Relaxed structures from a DFT study of an O vacancy near the interface of amorphous HfO2 on amorphous InGaZn4O7

They can include metastable forms and reference structures, such as a clean host or a free molecule. Learned potentials proposed many of the starting structures, and made any amorphous part.

A reaction's end (Ga11HHf40In11O156Zn44, charge +1), relaxed in HSE06:
263
Lattice="11 0 0 0 11 0 0 0 26.5684" pbc="T T T"
O 4.35 8.577 0.113
O 2.894 6.47 0.633
O 10.89 7.117 0.574
In 1.528 2.519 0.796
O 6.721 8.959 0.934
O 9.679 9.511 0.897
Zn 7.305 7.103 1.136
Zn 0.139 10.799 1.052
O 6.134 5.543 1.304
Zn 5.885 1.768 1.418
O 1.304 4.457 1.438
Zn 2.821 8.361 1.443
O 1.82 9.955 1.518
O 5.138 10.958 1.53
In 7.943 10.497 1.59
O 10.891 1.6 1.975
Zn 4.393 6.042 1.954
Zn 3.295 0.046 2.166
Zn 10.15 7.948 2.208
O 7.829 1.427 2.274
O 2.648 1.872 2.422
O 5.436 3.206 2.59
O 8.911 4.123 2.643
Zn 5.499 9.143 2.555
Ga 9.319 2.361 2.72
Zn 6.932 4.367 2.673
O 8.416 7.238 2.784
O 4.186 7.801 2.864
Zn 1.481 5.158 3.188
O 3.461 5.396 3.578
O 0.125 6.496 3.648
O 7.037 9.946 3.58
Zn 0.997 1.839 3.68
In 3.754 3.205 3.706
O 10.259 9.16 3.928
O 3.987 10.57 4.011
In 9.062 5.689 4.101
Zn 5.78 0.226 4.404
O 1.744 3.509 4.398
Zn 8.207 8.665 4.433
O 9.976 1.877 4.459
O 7.12 4.87 4.591
Ga 3.591 7.013 4.609
O 2.185 8.354 4.587
Zn 10.144 10.947 4.703
Ga 0.409 7.937 4.769
O 5.022 2.071 5.025
O 1.289 0.308 5.078
Ga 2.738 10.024 5.171
Zn 6.382 3.359 5.451
O 8.305 7.18 5.658
O 5.058 7.387 5.657
O 10.07 4.946 5.836
Zn 1.069 4.661 5.87
Zn 6.539 6.151 6.03
Zn 9.591 3.045 6.065
O 8.9 10.431 6.094
O 2.406 6.074 6.164
O 6.012 10.838 6.39
Ga 1.213 1.335 6.638
O 0.107 7.928 6.579
O 7.793 2.416 6.713
Zn 4.694 1.312 6.763
Zn 5.333 8.954 6.774
Ga 7.683 0.507 6.941
O 0.487 2.979 6.9
O 5.414 4.519 6.852
O 3.287 9.5 6.891
In 9.499 6.543 7.297
Zn 10.179 9.569 7.317
O 2.878 1.124 7.405
Zn 3.75 5.306 7.393
Zn 2.017 7.673 7.519
O 0.146 0.274 7.704
O 7.695 5.515 7.962
In 6.661 3.661 8.367
O 6.291 8.322 8.37
O 5.29 2.052 8.474
Ga 2.69 10.454 8.496
Zn 0.671 3.902 8.685
O 10.73 5.601 8.731
O 3.512 6.864 8.68
O 9.361 8.409 8.704
O 7.711 0.272 8.753
O 2.639 4.147 8.854
O 1.498 9.077 8.878
Zn 3.341 2.357 9.161
Ga 0.288 0.931 9.427
In 6.795 6.494 9.543
Zn 4.565 8.304 9.55
Zn 5.753 0.577 9.623
O 4.227 10.245 9.638
O 2.077 0.771 9.83
O 10.731 2.605 9.787
In 7.7 9.383 9.791
O 5.411 4.951 10.015
In 10.873 8.929 10.192
In 3.355 5.554 10.34
O 7.448 3.133 10.359
O 10.166 10.904 10.395
Zn 8.31 1.35 10.456
Ga 10.322 5.934 10.468
O 8.47 6.125 10.851
O 6.285 8.066 10.851
O 4.133 2.061 10.967
O 6.913 0.028 11.111
O 0.51 7.19 11.074
Zn 5.639 3.325 11.239
O 3.749 7.425 11.428
In 3.403 0.018 11.542
O 8.994 8.924 11.467
Zn 8.462 4.292 11.633
Zn 10.814 2.65 11.732
O 10.492 4.585 11.72
O 2.497 4.687 12.07
Zn 2.037 7.997 12.138
O 1.706 9.91 12.081
O 9.163 1.608 12.327
Zn 2.857 2.763 12.346
Zn 9.551 10.629 12.273
Ga 5.233 8.034 12.394
Zn 8.308 7.429 12.466
O 4.781 9.797 12.8
O 1.134 2.03 12.95
Zn 6.526 10.784 12.985
O 5.229 3.809 13.079
Zn 0.74 5.35 13.057
O 3.716 1.124 13.429
O 6.539 7.154 13.388
O 8.168 4.127 13.55
Zn 3.709 5.248 13.613
O 1.427 7.089 13.759
Zn 1.18 10.71 13.786
O 6.69 1.556 13.902
Ga 8.373 2.309 13.895
Zn 6.391 5.16 13.908
O 9.467 6.721 13.882
O 10.27 9.972 13.944
Zn 10.74 8.078 14.289
O 7.353 9.626 14.326
H 4.528 7.032 14.515
Hf 4.918 2.315 14.579
O 10.964 4.294 14.619
Zn 4.05 10.449 14.634
O 2.961 3.351 14.819
O 4.56 7.964 14.919
Hf 1.027 2.58 14.953
O 2.389 9.595 15.043
O 9.515 1.681 15.235
Hf 9.275 5.265 15.276
O 1.098 0.69 15.5
O 7.264 5.926 15.523
Hf 2.511 7.518 15.508
Hf 6.718 7.918 15.487
Hf 8.894 10.374 15.479
O 4.772 0.808 15.989
O 5.208 3.789 15.995
O 0.617 7.966 16.116
O 8.158 3.834 16.247
O 8.571 8.404 16.192
O 7.638 0.568 16.553
O 2.719 5.91 16.655
O 10.326 10.014 16.803
O 1.543 3.063 16.864
Hf 3.275 4.128 16.874
O 5.962 9.333 16.874
Hf 1.387 10.174 16.917
O 9.74 6.02 17.081
O 5.66 6.752 17.089
Hf 8.73 2.203 17.264
Hf 6.542 4.84 17.338
O 2.942 8.61 17.31
Hf 5.893 0.297 17.632
Hf 10.169 7.951 17.551
Hf 4.739 8.226 18.041
O 1.862 0.635 18.146
O 10.164 3.522 18.165
O 7.161 2.886 18.32
O 10.066 1.04 18.373
O 4.692 4.373 18.391
Hf 0.778 2.226 18.6
O 0.562 9.121 18.671
O 7.642 5.849 18.801
O 4.783 10.083 18.897
O 8.803 8.643 18.983
O 7.412 0.32 19.057
O 5.046 1.614 19.202
O 2.186 3.901 19.187
Hf 9.488 5.12 19.227
O 0.158 6.542 19.242
Hf 9.227 10.626 19.635
O 5.557 7.533 19.815
Hf 4.106 3.338 20.063
Hf 7.117 2.048 20.331
Hf 7.61 7.68 20.311
O 8.549 3.625 20.427
Hf 1.546 5.509 20.373
Hf 4.318 0.077 20.544
Hf 1.124 8.839 20.501
O 0.485 2.023 20.595
O 2.609 7.381 20.639
O 2.387 10.363 20.671
O 8.863 1.123 20.919
O 10.763 4.636 20.91
O 8.878 6.394 21.016
O 10.79 10.334 21.042
O 3.237 1.757 21.086
O 5.813 3.484 21.102
O 3.363 4.836 21.334
O 8.246 9.529 21.301
O 6.066 0.587 21.467
Hf 9.856 2.739 21.668
Hf 4.609 7.394 21.666
O 4.681 9.462 21.809
Hf 1.519 0.818 21.894
O 10.937 7.876 22.046
O 6.64 7.976 22.173
O 1.278 5.784 22.465
O 5.647 5.888 22.597
Hf 10.026 5.921 22.62
O 7.753 2.551 22.707
Hf 6.537 10.035 22.684
O 1.519 3.01 22.892
Hf 9.871 9.844 22.883
O 10.761 1.062 23.044
Hf 6.423 4.082 23.002
O 1.431 9.645 22.994
O 10.152 3.924 23.32
Hf 2.752 4.429 23.261
O 3.517 7.401 23.371
O 8.138 5.463 23.5
Hf 1.477 7.619 23.497
O 4.529 3.427 23.635
O 8.228 10.842 23.582
O 2.512 0.823 23.704
O 8.85 8.174 23.744
Hf 7.027 7.101 24.11
O 5.67 0.594 24.252
O 10.886 6.7 24.547
O 6.035 8.919 24.492
Hf 0.34 2.454 24.564
Hf 7.661 1.465 24.661
O 2.374 5.697 24.832
O 10.691 9.691 24.8
Hf 4.038 1.798 24.866
O 7.074 3.537 25.006
Zn 9 4.115 25.017
Hf 1.788 10.398 24.963
O 9.423 2.068 25.215
O 5.528 6.089 25.22
O 2.064 8.401 25.294
O 2.305 2.954 25.413
Hf 3.847 7.143 25.456
Hf 9.788 8.107 25.689
O 10.884 4.109 25.799
O 3.597 10.994 25.817
O 8.11 7.042 25.914
O 0.818 0.898 26.018
Hf 5.505 10.15 26.105
O 7.21 0.376 26.332
Zn 5.816 4.378 26.294
O 4.976 2.595 26.417
Hf 1.023 5.654 26.416
